Relaxed structures from a DFT study of the reaction GeH3* + H* → GeH2* + H2(g) (elimination from an adsorbed fragment; the group's H leaves with the other site's H) at the two atoms of one dimer (Ge-GeH3 and Ge-H) on otherwise H-covered Ge(001)-2×1

They can include metastable forms and reference structures, such as a clean host or a free molecule. Learned potentials proposed many of the starting structures, and made any amorphous part.

A slab (Ge113H50), relaxed in r2SCAN+rVV10 with the first 64 atoms held:
163
Lattice="16.001 0 0 0 16.001 0 0 0 27.5" pbc="T T F"
H 2 0.829 6
H 6 0.829 6
H 10.001 0.829 6
H 14.001 0.829 6
H 2 3.171 6
H 6 3.171 6
H 10.001 3.171 6
H 14.001 3.171 6
H 2 4.829 6
H 6 4.829 6
H 10.001 4.829 6
H 14.001 4.829 6
H 2 7.171 6
H 6 7.171 6
H 10.001 7.171 6
H 14.001 7.171 6
H 2 8.83 6
H 6 8.83 6
H 10.001 8.83 6
H 14.001 8.83 6
H 2 11.172 6
H 6 11.172 6
H 10.001 11.172 6
H 14.001 11.172 6
H 2 12.83 6
H 6 12.83 6
H 10.001 12.83 6
H 14.001 12.83 6
H 2 15.172 6
H 6 15.172 6
H 10.001 15.172 6
H 14.001 15.172 6
Ge 2 2 7
Ge 6 2 7
Ge 10.001 2 7
Ge 14.001 2 7
Ge 2 6 7
Ge 6 6 7
Ge 10.001 6 7
Ge 14.001 6 7
Ge 2 10.001 7
Ge 6 10.001 7
Ge 10.001 10.001 7
Ge 14.001 10.001 7
Ge 2 14.001 7
Ge 6 14.001 7
Ge 10.001 14.001 7
Ge 14.001 14.001 7
Ge 0 2 8.414
Ge 4 2 8.414
Ge 8.001 2 8.414
Ge 12.001 2 8.414
Ge 0 6 8.414
Ge 4 6 8.414
Ge 8.001 6 8.414
Ge 12.001 6 8.414
Ge 0 10.001 8.414
Ge 4 10.001 8.414
Ge 8.001 10.001 8.414
Ge 12.001 10.001 8.414
Ge 0 14.001 8.414
Ge 4 14.001 8.414
Ge 8.001 14.001 8.414
Ge 12.001 14.001 8.414
Ge 4.031 0 9.822
Ge 7.969 0 9.823
Ge 12.031 0 9.823
Ge 15.969 0 9.823
Ge 4.031 4 9.823
Ge 7.969 4 9.823
Ge 12.032 4 9.822
Ge 15.97 4 9.823
Ge 4.031 8 9.822
Ge 7.969 8.001 9.823
Ge 12.032 8 9.823
Ge 15.969 8.001 9.823
Ge 4.031 12.001 9.823
Ge 7.969 12.001 9.822
Ge 12.032 12.001 9.822
Ge 15.97 12 9.823
Ge 2 0 11.15
Ge 10.001 3.999 11.149
Ge 10.001 12.002 11.149
Ge 10 0 11.151
Ge 2 4 11.15
Ge 2 8.001 11.15
Ge 10 8 11.15
Ge 2 12 11.151
Ge 5.999 0 11.32
Ge 13.999 0 11.322
Ge 6 4 11.32
Ge 14.001 3.999 11.321
Ge 6 8.001 11.32
Ge 14 8 11.321
Ge 6 12.001 11.32
Ge 14.001 12 11.321
Ge 1.999 1.999 12.514
Ge 10 2 12.514
Ge 1.999 6 12.513
Ge 10.001 5.999 12.513
Ge 2 10 12.515
Ge 10.002 10.001 12.512
Ge 1.999 14.001 12.513
Ge 9.999 14 12.514
Ge 5.999 2 12.783
Ge 13.999 2 12.785
Ge 5.999 6 12.782
Ge 14 5.999 12.783
Ge 6 10 12.782
Ge 14.001 10 12.783
Ge 5.999 14.001 12.783
Ge 13.999 14 12.785
Ge 0.117 1.999 14.073
Ge 3.881 1.999 14.074
Ge 8.117 2.001 14.072
Ge 11.881 2 14.076
Ge 0.117 6 14.074
Ge 3.882 5.999 14.072
Ge 8.118 6.004 14.07
Ge 11.881 5.997 14.073
Ge 0.118 10 14.074
Ge 3.883 10 14.075
Ge 8.119 9.997 14.069
Ge 11.882 10.003 14.073
Ge 0.117 14.001 14.073
Ge 3.881 14 14.073
Ge 8.117 14 14.073
Ge 11.88 13.999 14.076
Ge 0.751 -0.001 15.335
Ge 3.247 -0.001 15.335
Ge 8.75 0 15.333
Ge 11.245 -0.001 15.335
Ge 0.751 3.999 15.334
Ge 3.247 4 15.334
Ge 8.748 4.001 15.333
Ge 11.244 4 15.338
Ge 0.753 8 15.335
Ge 3.249 7.999 15.333
Ge 11.244 8 15.326
Ge 0.751 12.001 15.334
Ge 3.247 12 15.335
Ge 8.749 11.998 15.333
Ge 11.245 12 15.338
Ge 8.744 8 15.352
H 0.216 -0.001 16.777
H 3.783 -0.001 16.777
H 8.214 0 16.775
H 11.779 -0.001 16.778
H 0.215 3.999 16.776
H 3.781 4.001 16.777
H 8.208 3.996 16.774
H 11.777 4.006 16.782
H 0.217 7.999 16.778
H 3.787 7.997 16.774
H 11.772 8 16.772
H 0.214 12.001 16.776
H 3.78 12.003 16.778
H 8.21 12 16.775
H 11.777 11.998 16.781
Ge 7.99 8.003 17.647
H 6.465 8.041 17.724
H 8.492 6.746 18.351
H 8.555 9.223 18.367

A slab (Ge113H48), relaxed in r2SCAN+rVV10 with the first 64 atoms held:
161
Lattice="16.001 0 0 0 16.001 0 0 0 27.5" pbc="T T F"
H 2 0.829 6
H 6 0.829 6
H 10.001 0.829 6
H 14.001 0.829 6
H 2 3.171 6
H 6 3.171 6
H 10.001 3.171 6
H 14.001 3.171 6
H 2 4.829 6
H 6 4.829 6
H 10.001 4.829 6
H 14.001 4.829 6
H 2 7.171 6
H 6 7.171 6
H 10.001 7.171 6
H 14.001 7.171 6
H 2 8.83 6
H 6 8.83 6
H 10.001 8.83 6
H 14.001 8.83 6
H 2 11.172 6
H 6 11.172 6
H 10.001 11.172 6
H 14.001 11.172 6
H 2 12.83 6
H 6 12.83 6
H 10.001 12.83 6
H 14.001 12.83 6
H 2 15.172 6
H 6 15.172 6
H 10.001 15.172 6
H 14.001 15.172 6
Ge 2 2 7
Ge 6 2 7
Ge 10.001 2 7
Ge 14.001 2 7
Ge 2 6 7
Ge 6 6 7
Ge 10.001 6 7
Ge 14.001 6 7
Ge 2 10.001 7
Ge 6 10.001 7
Ge 10.001 10.001 7
Ge 14.001 10.001 7
Ge 2 14.001 7
Ge 6 14.001 7
Ge 10.001 14.001 7
Ge 14.001 14.001 7
Ge 0 2 8.414
Ge 4 2 8.414
Ge 8.001 2 8.414
Ge 12.001 2 8.414
Ge 0 6 8.414
Ge 4 6 8.414
Ge 8.001 6 8.414
Ge 12.001 6 8.414
Ge 0 10.001 8.414
Ge 4 10.001 8.414
Ge 8.001 10.001 8.414
Ge 12.001 10.001 8.414
Ge 0 14.001 8.414
Ge 4 14.001 8.414
Ge 8.001 14.001 8.414
Ge 12.001 14.001 8.414
Ge 7.972 0 9.821
Ge 12.042 -0.001 9.816
Ge 15.975 0 9.819
Ge 4.015 3.997 9.816
Ge 7.968 4.004 9.828
Ge 12.008 4.011 9.84
Ge 15.956 4.001 9.821
Ge 4.026 7.999 9.822
Ge 7.968 8 9.821
Ge 12.034 7.993 9.829
Ge 15.964 8 9.82
Ge 4.039 11.999 9.824
Ge 7.979 11.999 9.826
Ge 12.048 12.006 9.812
Ge 15.977 12.001 9.819
Ge 4.034 15.999 9.822
Ge 10.011 0.008 11.135
Ge 1.988 3.996 11.146
Ge 1.995 7.999 11.148
Ge 2.008 11.998 11.148
Ge 10.024 12.024 11.136
Ge 2.004 15.998 11.148
Ge 9.974 4.049 11.203
Ge 9.992 8.023 11.157
Ge 14.01 0 11.313
Ge 5.985 3.976 11.303
Ge 13.988 4.005 11.322
Ge 5.998 7.992 11.315
Ge 14.004 8 11.327
Ge 6.01 11.989 11.328
Ge 14.011 12.002 11.312
Ge 6.003 15.988 11.319
Ge 2.001 1.997 12.511
Ge 10.016 2.002 12.499
Ge 1.98 5.996 12.507
Ge 2.007 9.998 12.513
Ge 10.07 10.03 12.492
Ge 2.007 13.998 12.511
Ge 10.017 14.015 12.505
Ge 10.018 6.076 12.605
Ge 5.999 1.986 12.78
Ge 14.006 1.997 12.771
Ge 5.956 5.974 12.751
Ge 13.968 5.998 12.791
Ge 5.998 9.978 12.792
Ge 13.992 10.011 12.772
Ge 6.01 13.99 12.789
Ge 14.008 14.003 12.771
Ge 8.132 1.953 14.044
Ge 8.168 10.033 14.007
Ge 0.117 1.996 14.068
Ge 3.882 1.995 14.072
Ge 11.897 2.002 14.063
Ge 8.027 5.929 14.132
Ge 0.093 5.993 14.06
Ge 3.857 5.995 14.071
Ge 11.914 9.904 14.104
Ge 0.109 10.006 14.051
Ge 3.879 9.991 14.09
Ge 0.121 13.998 14.065
Ge 3.887 13.996 14.074
Ge 8.138 13.988 14.067
Ge 11.899 13.998 14.064
Ge 11.895 6.121 14.167
Ge 11.269 -0.001 15.326
Ge 8.804 3.916 15.316
Ge 0.741 3.999 15.328
Ge 3.237 3.993 15.332
Ge 11.297 4.022 15.307
Ge 0.707 8.001 15.312
Ge 3.196 7.992 15.334
Ge 9.145 8.203 15.327
Ge 0.747 11.996 15.326
Ge 3.243 12 15.338
Ge 8.812 11.997 15.318
Ge 11.309 11.97 15.297
Ge 0.752 15.996 15.329
Ge 3.247 15.996 15.333
Ge 8.773 15.98 15.33
Ge 11.622 8.038 15.782
H 5.932 7.698 16.003
Ge 7.324 7.165 16.333
H 3.783 -0.001 16.775
H 11.801 0.004 16.769
H 8.271 3.882 16.759
H 0.208 3.995 16.771
H 3.777 4.004 16.774
H 11.773 3.965 16.77
H 0.174 8.004 16.755
H 3.689 7.98 16.792
H 0.209 11.995 16.767
H 3.775 12.002 16.781
H 8.25 11.964 16.75
H 11.812 12.012 16.752
H 0.216 15.995 16.771
H 8.229 15.998 16.769
H 7.268 6.035 17.356

A slab (Ge113H48), relaxed in r2SCAN+rVV10 with the first 64 atoms held:
161
Lattice="16.001 0 0 0 16.001 0 0 0 27.5" pbc="T T F"
H 2 0.829 6
H 6 0.829 6
H 10.001 0.829 6
H 14.001 0.829 6
H 2 3.171 6
H 6 3.171 6
H 10.001 3.171 6
H 14.001 3.171 6
H 2 4.829 6
H 6 4.829 6
H 10.001 4.829 6
H 14.001 4.829 6
H 2 7.171 6
H 6 7.171 6
H 10.001 7.171 6
H 14.001 7.171 6
H 2 8.83 6
H 6 8.83 6
H 10.001 8.83 6
H 14.001 8.83 6
H 2 11.172 6
H 6 11.172 6
H 10.001 11.172 6
H 14.001 11.172 6
H 2 12.83 6
H 6 12.83 6
H 10.001 12.83 6
H 14.001 12.83 6
H 2 15.172 6
H 6 15.172 6
H 10.001 15.172 6
H 14.001 15.172 6
Ge 2 2 7
Ge 6 2 7
Ge 10.001 2 7
Ge 14.001 2 7
Ge 2 6 7
Ge 6 6 7
Ge 10.001 6 7
Ge 14.001 6 7
Ge 2 10.001 7
Ge 6 10.001 7
Ge 10.001 10.001 7
Ge 14.001 10.001 7
Ge 2 14.001 7
Ge 6 14.001 7
Ge 10.001 14.001 7
Ge 14.001 14.001 7
Ge 0 2 8.414
Ge 4 2 8.414
Ge 8.001 2 8.414
Ge 12.001 2 8.414
Ge 0 6 8.414
Ge 4 6 8.414
Ge 8.001 6 8.414
Ge 12.001 6 8.414
Ge 0 10.001 8.414
Ge 4 10.001 8.414
Ge 8.001 10.001 8.414
Ge 12.001 10.001 8.414
Ge 0 14.001 8.414
Ge 4 14.001 8.414
Ge 8.001 14.001 8.414
Ge 12.001 14.001 8.414
Ge 4.031 0 9.822
Ge 7.969 0 9.822
Ge 12.032 0 9.822
Ge 15.97 0 9.822
Ge 4.029 3.999 9.821
Ge 7.967 3.999 9.819
Ge 12.033 3.998 9.819
Ge 15.971 3.999 9.821
Ge 4.034 8 9.825
Ge 7.976 8.001 9.83
Ge 12.025 8 9.83
Ge 15.967 8.001 9.825
Ge 4.029 12.002 9.821
Ge 7.967 12.003 9.819
Ge 12.034 12.002 9.819
Ge 15.971 12.001 9.82
Ge 2 0 11.15
Ge 10 0 11.149
Ge 10 3.994 11.14
Ge 10 12.007 11.139
Ge 2 4 11.15
Ge 2 8 11.15
Ge 10 8 11.176
Ge 2 12 11.15
Ge 6 0 11.32
Ge 14.001 0 11.32
Ge 5.998 3.997 11.316
Ge 14.002 3.997 11.316
Ge 6.005 8.001 11.326
Ge 13.996 8 11.326
Ge 5.998 12.004 11.316
Ge 14.002 12.003 11.316
Ge 2 2 12.513
Ge 10 2 12.507
Ge 1.999 6 12.514
Ge 10 5.984 12.522
Ge 2 10.001 12.514
Ge 10 10.018 12.522
Ge 2 14.001 12.513
Ge 10 14.001 12.507
Ge 5.999 2 12.782
Ge 14.002 2 12.782
Ge 5.995 5.993 12.782
Ge 14.005 5.993 12.783
Ge 5.995 10.008 12.782
Ge 14.006 10.008 12.782
Ge 5.999 14.001 12.782
Ge 14.001 14.001 12.782
Ge 0.118 2 14.073
Ge 3.882 2 14.073
Ge 8.119 1.996 14.068
Ge 11.881 1.995 14.068
Ge 0.119 6 14.075
Ge 3.88 5.999 14.074
Ge 8.111 5.964 14.077
Ge 11.889 5.964 14.077
Ge 0.119 10.002 14.075
Ge 3.881 10.001 14.075
Ge 8.111 10.037 14.076
Ge 11.889 10.037 14.076
Ge 0.118 14.001 14.073
Ge 3.882 14 14.073
Ge 8.119 14.006 14.069
Ge 11.881 14.005 14.068
Ge 0.752 0 15.334
Ge 3.247 0 15.334
Ge 8.753 0.001 15.331
Ge 11.247 0 15.331
Ge 0.752 3.999 15.335
Ge 3.247 3.999 15.335
Ge 0.751 8.001 15.335
Ge 3.248 8 15.334
Ge 8.721 8.001 15.261
Ge 11.281 8.001 15.263
Ge 0.752 12.002 15.335
Ge 3.247 12.002 15.335
Ge 8.753 3.979 15.351
Ge 11.247 3.978 15.351
Ge 8.753 12.022 15.351
Ge 11.247 12.022 15.351
H 0.216 -0.001 16.776
H 3.783 0 16.776
H 8.214 0.001 16.772
H 11.786 0 16.772
H 0.216 3.997 16.777
H 3.783 3.999 16.777
H 8.213 3.974 16.791
H 11.787 3.975 16.791
H 0.214 8 16.776
H 3.784 8 16.776
H 0.215 12.002 16.777
H 3.783 12.003 16.777
H 8.213 12.022 16.791
H 11.787 12.025 16.791
Ge 9.999 8.002 17.323
H 10 6.729 18.167
H 9.999 9.262 18.187
